Relaxed structures from a DFT study of one Kr atom in amorphous Si2N2O

They can include metastable forms, forms that only their symmetry keeps from distorting, and reference structures, such as a clean host or a free molecule. Many lattices were held, and may come from another functional. Learned potentials proposed many of the starting structures, and made any amorphous part.

A cell of the film with one added Kr (1 Kr, 44 N, 22 O and 44 Si atoms), relaxed in r2SCAN+rVV10:
111
Lattice="11.0211 -0.1372 0.0608 -0.1372 10.9211 0.0347 0.0607 0.0347 10.7902" pbc="T T T"
Si 1.75 1.728 0.297
N 10.366 7.384 0.251
Si 2.365 8.132 0.442
N 6.614 2.132 0.455
Si 9.262 6.146 0.759
O 5.887 6.98 0.817
N 3.049 0.742 0.902
Si 5.63 3.53 0.899
N 9.759 4.422 0.952
N 3.127 6.636 0.987
Si 6.321 0.575 1.176
O 9.848 9.859 1.232
O 1.216 2.87 1.303
Si 10.685 8.494 1.486
N 1.385 8.839 1.603
Si 0.048 3.854 1.827
O 7.624 0.098 2.021
N 4.523 2.794 2.048
N 8.304 6.753 2.141
N 6.071 4.739 2.166
O 0.967 5.151 2.229
Si 6.596 6.4 2.172
O 5.169 0.194 2.253
Si 3.912 1.233 2.315
Si 2.423 5.884 2.418
O 0.768 0.694 2.842
N 10.561 7.889 3.05
N 10.268 2.82 3.153
Si 4.818 4.061 3.151
O 3.495 4.954 3.168
Si 1.229 8.403 3.266
O 6.049 7.166 3.533
Si 7.625 0.06 3.665
N 2.047 6.978 3.705
Si 9.283 6.991 3.669
Si 10.612 1.252 3.863
N 3.449 0.887 3.951
O 7.74 3.306 3.982
O 9.454 5.398 3.974
Si 1.799 0.44 4.13
Si 9.256 3.801 4.111
N 9.27 0.176 4.242
N 6.376 1.043 4.385
N 7.296 9.42 4.448
N 1.528 9.648 4.366
O 5.246 3.566 4.636
Si 6.027 8.297 4.722
Si 4.876 0.237 4.871
Si 6.594 2.671 4.924
N 4.665 9.39 4.932
N 0.75 1.419 5.125
Si 1.861 6.433 5.344
N 9.195 7.857 5.278
Si 8.779 9.581 5.279
O 9.726 3.511 5.619
O 2.623 5.041 5.672
N 0.22 6.269 5.942
Si 1.64 9.273 6.009
N 5.554 7.384 6.223
N 2.522 7.793 6.197
Si 4.15 8.354 6.246
Si 10.369 7.525 6.545
N 4.934 0.679 6.562
N 6.956 2.76 6.593
Si 10.399 4.669 6.575
O 2.367 10.604 6.58
Si 0.858 2.09 6.696
N 0.15 9.192 6.734
O 8.85 10.079 6.845
N 0.666 3.824 7.03
Si 2.373 4.08 6.981
N 2.547 2.343 7.141
N 8.861 5.103 7.357
Si 5.918 1.717 7.506
Si 3.688 10.716 7.541
Si 7.51 4.034 7.649
Si 10.251 10.235 7.707
N 10.843 1.015 7.778
Si 5.917 6.768 7.836
N 4.124 9.125 7.773
N 6.14 5.073 7.891
O 3.392 4.737 8.07
N 10.122 7.197 8.227
O 7.383 7.386 8.223
N 4.897 2.679 8.508
Si 8.665 6.417 8.514
O 6.847 0.906 8.56
Si 3.305 2.081 8.657
Si 4.848 4.352 8.758
N 3.514 0.427 9.021
N 4.626 6.949 9.133
Si 3.487 8.278 9.085
N 7.914 3.303 9.185
Si 10.493 1.696 9.335
N 10.297 9.602 9.319
Si -0.017 8.143 9.41
O 10.42 3.287 9.453
N 1.739 8.107 9.559
Si 7.563 1.751 9.759
O 2.479 2.681 9.898
Kr 1.31 5.277 9.863
N 9.056 0.963 10.066
Si 9.158 4.099 10.14
N 8.587 5.726 10.059
N 0.467 1.012 10.425
N 4.996 4.621 10.477
N 3.727 9.066 10.62
Si 3.924 10.732 10.584
Si 10.038 10.685 10.635
O 5.583 10.791 10.715
Si 4.695 6.316 10.809

A cell of the film with one added Kr (1 Kr, 44 N, 22 O and 44 Si atoms), relaxed in r2SCAN+rVV10:
111
Lattice="11.0211 -0.1372 0.0608 -0.1372 10.9211 0.0347 0.0607 0.0347 10.7902" pbc="T T T"
Si 1.775 1.778 0.304
N 10.353 7.394 0.273
Si 2.344 8.068 0.438
N 6.618 2.138 0.468
Si 9.246 6.167 0.795
O 5.902 7.01 0.76
N 3.047 0.765 0.912
Si 5.644 3.554 0.908
N 9.792 4.46 0.957
N 3.135 6.595 0.98
Si 6.307 0.574 1.178
O 9.887 9.897 1.232
O 1.255 2.899 1.33
Si 10.695 8.517 1.491
N 1.399 8.819 1.599
Si 0.081 3.883 1.826
O 7.609 0.077 2.018
N 4.525 2.817 2.034
N 6.049 4.794 2.187
O 0.997 5.182 2.197
Si 6.548 6.481 2.162
N 8.275 6.781 2.183
O 5.165 0.22 2.272
Si 3.911 1.259 2.32
Si 2.447 5.881 2.437
O 0.779 0.694 2.839
N 10.317 2.814 3.139
N 10.57 7.922 3.053
Si 4.816 4.056 3.159
O 3.49 4.945 3.23
Si 1.241 8.411 3.269
O 5.872 7.371 3.395
Si 7.628 0.045 3.663
N 2.057 6.984 3.721
Si 9.328 6.984 3.668
O 9.637 5.372 3.826
Si 10.617 1.245 3.851
O 7.82 3.156 3.924
N 3.444 0.936 3.958
Si 1.804 0.463 4.131
Si 9.301 3.796 4.067
N 9.274 0.167 4.236
N 6.386 1.011 4.411
N 1.533 9.668 4.361
N 7.292 9.417 4.469
O 5.266 3.482 4.608
Si 5.952 8.382 4.693
Si 4.856 0.286 4.895
Si 6.644 2.628 4.918
N 4.611 9.457 4.95
N 0.743 1.433 5.127
Kr 7.119 5.596 5.148
N 9.239 7.87 5.279
Si 8.783 9.581 5.29
Si 1.865 6.459 5.371
O 9.691 3.593 5.609
O 2.651 5.093 5.762
N 0.222 6.29 5.967
Si 1.625 9.315 6.007
N 2.498 7.836 6.208
N 5.503 7.48 6.25
Si 4.109 8.424 6.27
N 4.92 0.715 6.59
N 6.969 2.775 6.605
Si 10.391 4.699 6.6
Si 10.382 7.553 6.566
O 2.349 10.653 6.574
Si 0.86 2.114 6.696
N 0.153 9.221 6.752
O 8.858 10.092 6.857
N 0.645 3.845 7.039
Si 2.342 4.128 7.059
N 2.539 2.387 7.166
N 8.891 5.096 7.448
Si 5.914 1.748 7.526
Si 3.653 10.767 7.563
Si 7.512 4.042 7.693
Si 10.26 10.263 7.726
N 10.84 1.054 7.788
Si 5.895 6.803 7.849
N 4.06 9.171 7.802
N 6.12 5.095 7.913
O 3.292 4.77 8.223
N 10.11 7.222 8.243
O 7.38 7.394 8.207
N 4.887 2.724 8.506
Si 8.661 6.438 8.548
O 6.843 0.948 8.593
Si 3.295 2.134 8.683
Si 4.816 4.39 8.784
N 3.486 0.478 9.043
N 4.618 6.967 9.129
Si 3.442 8.26 9.077
N 7.968 3.319 9.211
Si 10.53 1.764 9.348
N 10.351 9.619 9.336
Si -0.015 8.123 9.431
O 10.531 3.372 9.5
N 1.722 7.911 9.566
Si 7.592 1.775 9.785
O 2.486 2.768 9.923
N 9.098 1.006 10.074
Si 9.215 4.147 10.141
N 8.57 5.755 10.094
N 0.502 1.059 10.421
N 5.018 4.637 10.49
N 3.64 9.078 10.593
Si 3.89 10.737 10.592
Si 10.087 10.723 10.635
O 5.549 10.78 10.732
Si 4.697 6.32 10.802

A cell of the film with one added Kr (1 Kr, 44 N, 22 O and 44 Si atoms), relaxed in r2SCAN+rVV10:
111
Lattice="11.0211 -0.1372 0.0608 -0.1372 10.9211 0.0347 0.0607 0.0347 10.7902" pbc="T T T"
N 10.378 7.366 0.195
Si 1.765 1.782 0.277
N 6.673 2.132 0.432
Si 2.339 8.022 0.374
Si 9.253 6.152 0.702
O 5.809 6.932 0.843
N 2.998 0.738 0.899
Si 5.664 3.504 0.88
N 9.773 4.446 0.891
N 3.085 6.526 0.904
Si 6.28 0.587 1.146
O 9.938 9.882 1.176
O 1.224 2.907 1.291
Si 10.705 8.478 1.429
N 1.405 8.776 1.542
Si 0.03 3.868 1.787
O 7.589 0.088 1.986
N 4.55 2.752 2.014
N 8.29 6.748 2.087
O 5.15 0.156 2.237
N 6.079 4.704 2.162
O 0.928 5.168 2.21
Si 6.585 6.367 2.162
Si 3.902 1.206 2.292
Si 2.41 5.838 2.378
O 0.75 0.698 2.796
N 10.565 7.868 2.992
N 10.235 2.817 3.09
Si 4.811 4.022 3.126
O 3.465 4.886 3.129
Si 1.24 8.373 3.211
O 6.059 7.144 3.52
Si 7.603 0.049 3.631
Si 9.275 6.99 3.617
N 2.074 6.956 3.662
Si 10.594 1.255 3.816
N 3.437 0.886 3.929
O 9.411 5.394 3.936
O 7.723 3.287 3.971
Si 1.783 0.44 4.08
Si 9.235 3.794 4.065
N 9.252 0.176 4.204
N 1.527 9.64 4.293
N 6.357 1.028 4.363
N 7.283 9.415 4.429
O 5.229 3.542 4.618
Si 6.016 8.286 4.696
Si 4.861 0.228 4.856
Si 6.579 2.649 4.909
N 4.656 9.382 4.902
N 0.74 1.429 5.075
N 9.193 7.861 5.223
Si 8.773 9.585 5.25
Si 1.871 6.428 5.308
O 9.749 3.497 5.557
O 2.659 5.067 5.71
N 0.217 6.268 5.874
Si 1.636 9.275 5.937
N 2.507 7.799 6.147
N 5.511 7.357 6.177
Si 4.132 8.352 6.21
Si 10.396 4.669 6.511
Si 10.372 7.531 6.479
O 2.362 10.605 6.513
N 4.926 0.654 6.557
Si 0.86 2.111 6.643
N 6.954 2.723 6.574
N 0.15 9.198 6.66
O 8.867 10.079 6.822
N 0.657 3.844 6.997
Si 2.356 4.108 7.014
N 2.538 2.366 7.119
N 8.859 5.075 7.293
Si 5.916 1.688 7.501
Si 3.649 10.707 7.52
Si 7.512 4.006 7.609
N 10.851 1.043 7.73
N 4.091 9.113 7.744
Si 10.289 10.247 7.662
N 6.112 5.019 7.846
Si 5.9 6.711 7.764
O 7.39 7.312 8.042
O 3.315 4.734 8.18
N 10.118 7.197 8.161
Si 8.673 6.393 8.43
N 4.88 2.65 8.484
O 6.866 0.905 8.562
Si 3.275 2.086 8.639
Si 4.827 4.318 8.748
N 3.413 0.42 8.988
Si 3.482 8.217 9.035
N 7.99 3.29 9.132
N 4.656 6.924 9.101
Si 10.546 1.755 9.289
N 10.432 9.608 9.266
O 10.548 3.364 9.441
Si 0.012 8.095 9.351
N 1.747 7.878 9.493
Si 7.622 1.754 9.737
O 2.508 2.748 9.896
N 9.13 0.989 10.018
N 8.59 5.733 9.99
Si 9.219 4.122 10.072
Kr 7.482 8.997 10.332
N 0.52 1.058 10.362
N 5.035 4.583 10.455
O 5.574 -0.012 10.648
N 3.654 9.041 10.558
Si 3.811 10.721 10.557
Si 10.128 10.704 10.573
Si 4.677 6.254 10.773

A cell of the film with one added Kr (1 Kr, 44 N, 22 O and 44 Si atoms), relaxed in r2SCAN+rVV10:
111
Lattice="11.2643 -0.0167 0.0338 -0.0167 10.9049 0.0564 0.0338 0.0564 10.6655" pbc="T T T"
N 0.91 2.774 0.223
Si 6.031 7.474 0.177
N 2.37 8.046 0.323
Si 0.922 8.965 0.346
Si 8.726 5.986 0.486
Si 0.387 1.114 0.571
O 1.804 5.364 0.655
N 7.034 6.26 0.864
N 3.462 3.25 0.998
N 6.483 10.732 0.967
Si 4.962 9.863 1.093
N 1.241 10.532 1.093
Si 1.854 3.832 1.166
Si 6.497 4.7 1.207
Si 1.883 6.811 1.392
O 5.311 8.285 1.408
O 5.704 2.297 1.644
N 0.343 7.693 1.619
O 10.628 1.098 1.85
N 9.619 5.673 1.91
O 7.654 3.951 2.008
Si 6.695 1.057 2.084
O 5.105 4.842 2.149
O 8.227 1.539 2.19
N 3.975 10.656 2.189
Si 4.486 3.109 2.301
Si 2.303 10.448 2.497
O 1.402 3.923 2.745
Si 10.478 6.931 2.748
Si 9.44 0.688 2.85
N 2.887 6.493 2.767
O 8.803 10.087 2.877
Si 8.798 4.566 2.956
Si 4.433 5.988 3.317
O 2.169 9.025 3.323
O 9.162 7.67 3.396
N 6.03 0.726 3.548
N 10.043 3.605 3.501
O 2.372 0.692 3.585
Si 4.155 0.7 3.675
N 4.136 2.527 3.8
Si 0.298 4.374 3.865
Si 3.004 7.794 3.938
N 4.734 7.517 4.019
Si 8.447 8.974 4.019
N 0.083 6.149 4.106
O 7.869 5.111 4.181
N 9.871 0.974 4.497
N 4.947 4.995 4.575
N 6.821 9.15 4.655
Si 10.135 2.603 4.883
Si 6.263 10.779 5
Si 4.693 3.405 5.135
Si 6.578 5.06 5.165
N 4.498 10.814 5.24
N 0.379 3.361 5.31
Si 5.779 7.962 5.324
N 9.296 9.377 5.387
N 2.385 7.321 5.458
Si 0.762 6.798 5.65
N 6.315 3.402 5.776
Si 9.168 0.102 5.869
N 6.752 6.625 5.94
N 7.447 0.649 6.055
N 9.017 2.834 6.1
O 3.623 3.24 6.321
Si 7.43 2.341 6.534
N 4.632 8.508 6.549
O 0.952 5.481 6.593
Si 3.768 10.087 6.575
N 0.139 8.062 6.711
Si 9.865 8.797 6.844
O 2.118 9.99 6.779
Si 0.651 3.912 6.899
Si 3.407 7.312 6.87
O 8.916 5.344 7.116
N 3.883 5.766 7.34
Si 7.747 6.489 7.353
N 10.067 10.514 7.363
Si 9.174 3.762 7.51
O 4.219 0.178 7.71
Si 3.295 4.099 7.66
N 8.671 7.926 7.811
Si 1.29 8.926 7.787
N 1.802 3.356 8.062
N 10.696 3.496 8.113
N 7.75 3.044 8.186
N 2.653 8.012 8.28
N 6.686 5.691 8.485
Si 4.954 5.717 8.711
O 6.523 0.225 8.962
N 4.281 4.133 9.003
Si 10.435 10.631 9.031
Si 4.888 0.206 9.143
Si 0.544 2.745 9.171
Kr 0.205 6.139 9.246
Si 7.278 4.255 9.285
N 0.405 9.383 9.29
Si 8.601 8.415 9.467
N 11.155 1.137 9.601
Si 3.546 8.239 9.747
O 4.481 1.587 9.865
N 4.729 6.969 9.871
N 9.013 10.08 9.857
N 7.015 8.624 9.992
O 8.661 4.774 10.084
N 4.324 9.782 10.128
Si 7.314 10.322 10.187
Si 4.599 3.123 10.291
N 6.163 3.869 10.505
O 9.332 7.381 10.473

A cell of the film with one added Kr (1 Kr, 44 N, 22 O and 44 Si atoms), relaxed in r2SCAN+rVV10:
111
Lattice="11.2643 -0.0167 0.0338 -0.0167 10.9049 0.0564 0.0338 0.0564 10.6655" pbc="T T T"
N 0.829 2.783 0.238
Si 6 7.45 0.163
N 2.314 8.012 0.242
Kr 8.488 1.89 0.276
Si 0.9 8.964 0.268
O 1.593 5.376 0.54
Si 8.723 5.989 0.463
Si 0.335 1.123 0.581
N 7.022 6.256 0.875
N 3.387 3.311 0.959
N 6.5 10.605 0.988
Si 1.761 3.874 1.143
Si 4.922 9.831 1.107
N 1.162 10.514 1.058
Si 6.497 4.681 1.211
Si 1.815 6.796 1.316
O 5.205 8.238 1.377
O 5.644 2.288 1.586
N 0.321 7.723 1.603
N 9.573 5.708 1.923
O 10.647 1.162 1.97
O 7.638 3.904 2.02
O 5.093 4.802 2.135
Si 6.106 0.796 2.167
Si 4.426 3.096 2.249
N 4.485 0.024 2.277
O 1.344 3.987 2.738
N 2.855 6.451 2.683
Si 10.424 6.996 2.741
Si 1.474 10.278 2.779
O 8.808 10.24 2.876
Si 8.754 4.585 2.968
Si 10.151 0.19 3.199
O 2.477 9.068 3.156
Si 4.398 5.934 3.265
O 9.11 7.775 3.347
O 2.172 0.647 3.475
N 10.005 3.644 3.526
O 0.051 10.003 3.47
N 6.781 1.064 3.617
Si 3.794 0.72 3.684
N 4.081 2.472 3.759
Si 0.242 4.445 3.876
Si 3.023 7.744 3.862
N 4.733 7.458 3.95
Si 8.373 9.084 3.966
N 0.024 6.218 4.108
O 7.789 5.134 4.159
N 4.873 4.952 4.543
N 6.726 9.256 4.532
N 9.946 1.016 4.672
Si 6.367 0.065 4.85
Si 10.1 2.668 4.925
N 4.542 0.079 5.095
Si 4.652 3.366 5.119
Si 6.503 5.075 5.151
Si 5.763 8.014 5.224
N 0.326 3.501 5.361
N 2.348 7.346 5.383
N 9.161 9.446 5.396
Si 0.713 6.872 5.639
N 6.251 3.429 5.799
N 6.698 6.67 5.889
Si 9.097 0.161 5.952
N 8.975 2.897 6.13
N 7.403 0.682 6.197
O 3.548 3.228 6.283
N 4.598 8.561 6.418
Si 3.824 10.157 6.494
Si 7.389 2.387 6.559
O 0.85 5.639 6.709
N 0.118 8.169 6.651
O 2.163 10.054 6.706
Si 3.388 7.352 6.794
Si 9.817 8.846 6.81
Si 0.573 4.061 6.964
O 8.869 5.397 7.082
N 3.847 5.795 7.277
Si 7.699 6.537 7.3
N 10.028 10.528 7.383
Si 9.12 3.833 7.529
Si 3.249 4.12 7.614
O 4.307 0.163 7.68
Si 1.298 8.989 7.716
N 8.635 7.951 7.763
N 1.744 3.434 8.07
N 7.686 3.114 8.177
N 10.636 3.644 8.2
N 2.648 8.052 8.208
N 6.642 5.743 8.441
Si 4.912 5.744 8.653
N 4.26 4.148 8.94
O 6.536 0.179 9.019
Si 10.433 10.618 9.029
Si 4.904 0.208 9.151
Si 0.489 2.787 9.18
N 0.423 9.393 9.234
Si 7.209 4.319 9.261
Si 8.628 8.358 9.438
N 11.149 1.139 9.585
Si 3.513 8.251 9.702
O 4.477 1.612 9.83
N 4.699 6.988 9.82
N 9.047 10.002 9.871
N 7.052 8.563 10.014
O 8.602 4.791 10.064
N 4.257 9.811 10.148
Si 7.349 10.263 10.224
Si 4.553 3.158 10.254
O 9.438 7.265 10.33
N 6.098 3.932 10.486

A cell of the film with one added Kr (1 Kr, 44 N, 22 O and 44 Si atoms), relaxed in r2SCAN+rVV10:
111
Lattice="11.2643 -0.0167 0.0338 -0.0167 10.9049 0.0564 0.0338 0.0564 10.6655" pbc="T T T"
N 0.898 2.778 0.244
Si 6.069 7.433 0.166
N 2.376 8.055 0.34
Si 0.924 8.971 0.339
Si 8.783 5.937 0.431
Si 0.386 1.119 0.566
O 1.651 5.388 0.568
N 7.093 6.236 0.834
N 3.439 3.303 0.996
N 6.498 10.693 0.97
Si 4.984 9.809 1.085
N 1.245 10.537 1.077
Si 1.814 3.877 1.161
Si 6.515 4.698 1.206
Si 1.84 6.806 1.359
O 5.346 8.236 1.4
O 5.656 2.262 1.622
N 0.318 7.722 1.591
O 10.625 1.103 1.844
N 9.63 5.691 1.897
O 7.652 3.938 2.018
Si 6.684 1.044 2.065
O 5.122 4.849 2.143
O 8.209 1.554 2.155
N 3.993 10.591 2.184
Si 4.468 3.111 2.298
Si 2.315 10.419 2.467
N 2.873 6.481 2.728
Si 10.453 6.981 2.728
Si 9.429 0.738 2.849
O 1.372 4.011 2.75
Si 8.791 4.591 2.944
O 8.786 10.139 2.889
Si 4.42 5.978 3.301
O 9.121 7.707 3.349
O 2.146 9.017 3.332
O 2.391 0.692 3.521
N 6.029 0.714 3.535
N 10.041 3.649 3.496
Si 4.168 0.671 3.655
N 4.136 2.51 3.797
Si 0.262 4.488 3.87
Si 2.982 7.773 3.925
N 4.716 7.507 4.013
Si 8.439 9.008 4.012
N 0.054 6.248 4.109
O 7.854 5.129 4.165
N 9.86 1.055 4.492
N 4.928 4.981 4.564
N 6.819 9.138 4.662
Si 10.128 2.692 4.906
Si 6.264 10.771 4.991
Si 4.684 3.393 5.136
Si 6.565 5.051 5.15
N 4.5 10.773 5.229
Si 5.78 7.934 5.317
N 0.282 3.623 5.376
N 9.317 9.426 5.357
N 2.381 7.282 5.451
Si 0.729 6.875 5.668
N 6.315 3.4 5.765
Si 9.162 0.149 5.859
N 6.743 6.604 5.931
N 7.433 0.659 6.041
Kr 1.28 1.155 6.22
N 9.029 2.823 6.154
O 3.62 3.214 6.33
Si 7.422 2.342 6.54
N 4.665 8.445 6.578
Si 3.86 10.015 6.595
N 0.12 8.138 6.718
O 0.85 5.677 6.769
Si 9.836 8.843 6.833
O 2.265 9.746 6.844
Si 3.402 7.266 6.876
Si 0.588 4.108 7.001
O 8.9 5.339 7.101
N 3.929 5.729 7.314
Si 7.742 6.486 7.338
N 9.989 10.538 7.385
Si 9.154 3.774 7.552
O 4.289 0.155 7.701
Si 3.303 4.098 7.66
N 8.644 7.943 7.764
Si 1.305 8.818 7.848
N 1.77 3.508 8.114
N 7.725 3.025 8.193
N 10.666 3.634 8.222
N 2.621 7.836 8.341
N 6.707 5.68 8.493
Si 4.976 5.684 8.703
O 6.564 0.183 8.985
N 4.317 4.091 8.982
Si 10.444 10.636 9.029
Si 4.925 0.177 9.156
Si 0.527 2.801 9.198
Si 7.268 4.23 9.296
N 0.422 9.373 9.291
Si 8.661 8.364 9.444
N 11.162 1.153 9.587
Si 3.555 8.176 9.759
O 4.491 1.557 9.881
N 4.752 6.924 9.883
N 9.065 10.026 9.892
N 7.088 8.573 10.016
O 8.672 4.688 10.09
N 4.354 9.732 10.112
Si 7.359 10.273 10.206
Si 4.597 3.105 10.299
O 9.465 7.225 10.282
N 6.158 3.859 10.52

A cell of the film with one added Kr (1 Kr, 44 N, 22 O and 44 Si atoms), relaxed in r2SCAN+rVV10:
111
Lattice="11.2643 -0.0167 0.0338 -0.0167 10.9049 0.0564 0.0338 0.0564 10.6655" pbc="T T T"
Si 6.071 7.459 0.141
N 0.882 2.799 0.236
N 2.403 8.072 0.31
Si 0.953 8.982 0.341
O 1.768 5.426 0.385
Si 8.773 5.953 0.408
Si 0.411 1.097 0.538
N 7.078 6.243 0.802
N 6.541 10.72 0.929
N 3.421 3.308 1.033
Si 1.8 3.959 1.093
Si 5.028 9.838 1.058
N 1.301 10.537 1.139
Si 6.516 4.698 1.18
Si 1.887 6.791 1.3
O 5.378 8.268 1.392
N 0.328 7.675 1.526
O 10.428 0.932 1.588
O 5.674 2.241 1.646
N 9.616 5.713 1.88
O 7.681 3.951 1.957
Si 6.707 1.03 2.069
O 5.159 4.801 2.149
N 4.047 10.646 2.149
O 8.189 1.621 2.225
Si 4.462 3.038 2.316
Si 2.426 10.276 2.519
O 1.237 4.398 2.601
N 2.931 6.402 2.667
Si 10.461 6.999 2.695
Si 9.398 0.722 2.802
Si 8.763 4.626 2.923
O 8.713 10.15 2.898
O 2.15 8.784 3.111
Kr 1.199 1.863 3.245
Si 4.45 5.909 3.28
O 9.125 7.729 3.297
N 6.114 0.61 3.543
N 10.011 3.713 3.523
Si 4.316 0.522 3.747
N 4.131 2.384 3.805
O 2.687 0.054 3.948
Si 0.212 4.584 3.875
Si 2.999 7.665 3.885
N 4.736 7.444 4.003
Si 8.449 8.996 4.016
O 7.789 5.142 4.124
N 0.009 6.311 4.148
N 9.891 1.073 4.441
N 4.899 4.902 4.56
N 6.864 9.097 4.72
Si 10.125 2.711 4.89
Si 4.692 3.303 5.131
Si 6.534 5.018 5.15
Si 6.388 10.754 5.06
Si 5.767 7.923 5.317
N 9.388 9.433 5.318
N 0.318 3.591 5.354
N 2.373 7.295 5.429
N 4.706 10.857 5.395
N 6.332 3.347 5.748
Si 0.724 6.895 5.685
Si 9.261 0.155 5.823
N 6.701 6.571 5.938
N 7.552 0.648 6.062
N 9.059 2.837 6.156
O 3.642 3.167 6.34
Si 7.464 2.328 6.544
N 4.622 8.476 6.536
Si 3.826 10.083 6.608
N 0.147 8.15 6.735
O 0.859 5.661 6.751
Si 9.867 8.848 6.811
O 2.172 9.978 6.787
Si 3.394 7.284 6.852
Si 0.601 4.086 6.977
O 8.898 5.35 7.095
N 3.889 5.738 7.312
Si 7.729 6.485 7.324
N 10.101 10.555 7.337
Si 9.167 3.792 7.554
Si 3.3 4.078 7.644
N 8.644 7.957 7.72
O 4.176 0.18 7.773
Si 1.322 8.942 7.803
N 1.776 3.427 8.055
N 7.741 3.028 8.187
N 10.681 3.649 8.217
N 2.65 7.97 8.277
N 6.688 5.673 8.48
Si 4.953 5.701 8.694
O 6.543 0.214 8.944
N 4.274 4.118 8.999
Si 10.482 10.646 9.002
Si 4.91 0.214 9.167
Si 0.539 2.795 9.178
Si 7.26 4.23 9.283
N 0.448 9.402 9.297
Si 8.66 8.38 9.401
N 11.234 1.146 9.546
Si 3.568 8.228 9.727
N 4.751 6.962 9.85
N 9.064 10.049 9.811
O 4.484 1.581 9.914
N 7.089 8.595 9.977
O 8.665 4.702 10.065
N 4.381 9.754 10.113
Si 7.366 10.3 10.147
O 9.45 7.239 10.249
Si 4.574 3.131 10.309
N 6.149 3.847 10.506

A cell of the film with one added Kr (1 Kr, 44 N, 22 O and 44 Si atoms), relaxed in r2SCAN+rVV10:
111
Lattice="11.2643 -0.0167 0.0338 -0.0167 10.9049 0.0564 0.0338 0.0564 10.6655" pbc="T T T"
Si 6.058 7.426 0.221
N 0.832 2.814 0.295
N 2.377 8.093 0.337
Si 0.908 8.994 0.35
Si 8.775 5.912 0.49
Si 0.286 1.163 0.642
O 1.711 5.388 0.579
N 7.086 6.237 0.909
N 3.44 3.228 0.978
N 6.529 10.684 1.033
Si 4.989 9.836 1.111
N 1.179 10.561 1.111
Si 1.828 3.872 1.174
Si 6.512 4.696 1.264
Si 1.857 6.822 1.358
O 5.321 8.255 1.432
O 5.688 2.282 1.647
N 0.324 7.706 1.601
O 10.658 1.157 2.006
N 9.628 5.669 1.952
Si 6.7 1.057 2.106
O 7.659 3.931 2.061
O 8.228 1.55 2.235
O 5.092 4.829 2.172
N 3.962 10.645 2.168
Si 4.461 3.094 2.302
Si 2.283 10.449 2.486
N 2.862 6.489 2.743
O 1.397 4.001 2.771
Si 10.474 6.957 2.76
Si 9.437 0.732 2.947
O 8.815 10.129 2.943
Si 8.795 4.572 3.007
Si 4.397 5.973 3.325
O 2.15 9.024 3.323
O 9.164 7.705 3.41
O 2.366 0.689 3.575
N 6.014 0.734 3.557
N 10.052 3.639 3.573
Si 4.142 0.686 3.667
N 4.113 2.522 3.809
Si 0.296 4.439 3.919
Si 2.979 7.786 3.933
N 4.711 7.506 4.011
N 0.071 6.213 4.14
Si 8.45 8.998 4.06
O 7.834 5.106 4.212
N 9.878 1.025 4.585
N 4.892 4.991 4.605
N 6.812 9.143 4.664
Si 10.147 2.659 4.971
Si 6.252 10.777 5.002
Si 4.633 3.398 5.167
Si 6.534 5.05 5.188
N 4.487 10.774 5.211
Si 5.77 7.941 5.313
N 0.354 3.501 5.425
N 9.278 9.424 5.434
N 2.371 7.31 5.468
Si 0.72 6.895 5.684
N 6.266 3.399 5.799
Si 9.135 0.146 5.928
N 6.723 6.615 5.952
N 7.412 0.666 6.065
N 8.995 2.842 6.166
O 3.551 3.229 6.358
Si 7.39 2.349 6.558
N 4.645 8.448 6.554
Si 3.876 10.037 6.585
N 0.144 8.191 6.725
O 0.775 5.683 6.761
O 2.237 9.974 6.826
Si 3.396 7.29 6.886
Si 9.843 8.857 6.894
Si 0.556 4.11 7.026
O 8.865 5.356 7.106
N 3.876 5.753 7.374
Si 7.72 6.507 7.363
N 9.99 10.565 7.446
O 4.629 0.052 7.643
Si 9.103 3.794 7.558
Si 3.252 4.119 7.699
N 8.66 7.938 7.818
Si 1.321 8.941 7.819
N 7.684 3.047 8.209
N 1.703 3.588 8.175
N 10.607 3.659 8.233
N 2.651 7.977 8.314
N 6.689 5.701 8.522
Si 4.954 5.687 8.741
Kr 2.352 0.904 8.878
O 6.784 0.111 9.026
N 4.305 4.074 8.995
Si 5.156 0.138 9.142
Si 10.404 10.66 9.105
Si 0.412 2.858 9.27
Si 7.256 4.252 9.324
N 0.429 9.432 9.297
Si 8.694 8.311 9.508
N 10.901 1.244 9.724
Si 3.576 8.232 9.764
O 4.841 1.56 9.856
N 4.739 6.942 9.91
N 9.131 9.941 10.013
O 8.657 4.68 10.131
N 7.13 8.533 10.101
N 4.436 9.759 10.112
Si 4.652 3.088 10.301
O 9.497 7.162 10.322
Si 7.447 10.215 10.326
N 6.15 3.914 10.552
